Relaxed structures from a DFT study of the gas-phase reaction HfCp2Cl2 + C6H5OH → Hf(OC6H5)CpCl2 + CpH; second reactant: a molecular model of a phenolic hydroxyl, surface modeled: an oxidised carbon mask, or a resist

They can include metastable forms and fragments. Learned potentials proposed many of the starting structures.

A free molecule (11 C, 2 Cl, 10 H, 1 Hf and 1 O atoms, singlet), relaxed in ωB97X-D3(BJ):
25
pbc="F F F"
Hf 0.827 -2.02 -0.11
C 1.027 -1.397 -2.508
H 0.419 -1.943 -3.228
C 2.326 -1.766 -2.067
H 2.89 -2.639 -2.396
C 2.752 -0.807 -1.11
H 3.698 -0.821 -0.57
C 1.71 0.139 -0.944
H 1.706 0.983 -0.253
C 0.644 -0.226 -1.81
H -0.312 0.294 -1.891
Cl -0.411 -3.887 -0.874
Cl 2.395 -2.867 1.448
O -0.418 -0.989 0.944
C -1.028 0.204 1.155
C -0.439 1.148 2.003
H 0.502 0.899 2.502
C -1.064 2.379 2.204
H -0.602 3.115 2.869
C -2.272 2.674 1.567
H -2.758 3.639 1.729
C -2.856 1.724 0.726
H -3.804 1.943 0.228
C -2.241 0.489 0.517
H -2.69 -0.269 -0.131

The reactants' complex (16 C, 2 Cl, 16 H, 1 Hf and 1 O atoms, singlet), relaxed in ωB97X-D3(BJ):
36
pbc="F F F"
Hf -0.135 -1.353 -0.644
C -1.917 0.333 -1.062
H -2.909 0.135 -0.654
C -0.873 1.038 -0.4
H -0.921 1.462 0.602
C 0.249 1.056 -1.254
H 1.215 1.502 -1.026
C -0.084 0.346 -2.44
H 0.573 0.185 -3.294
C -1.439 -0.069 -2.33
H -2.006 -0.613 -3.084
C -0.25 -2.892 -2.598
H -0.239 -2.467 -3.6
C -1.406 -3.139 -1.8
H -2.44 -2.948 -2.086
C -0.976 -3.726 -0.586
H -1.618 -4.013 0.245
C 0.434 -3.799 -0.606
H 1.071 -4.151 0.205
C 0.881 -3.298 -1.859
H 1.92 -3.208 -2.174
Cl -1.077 -1.48 1.565
Cl 2.208 -1.108 -0.025
O 2.782 1.988 0.847
H 2.905 1.027 0.813
C 1.687 2.269 1.617
C 1.113 1.326 2.475
H 1.539 0.322 2.548
C -0.025 1.663 3.21
H -0.478 0.911 3.862
C -0.59 2.935 3.103
H -1.483 3.193 3.679
C -0.001 3.876 2.252
H -0.434 4.876 2.159
C 1.131 3.549 1.509
H 1.595 4.27 0.83
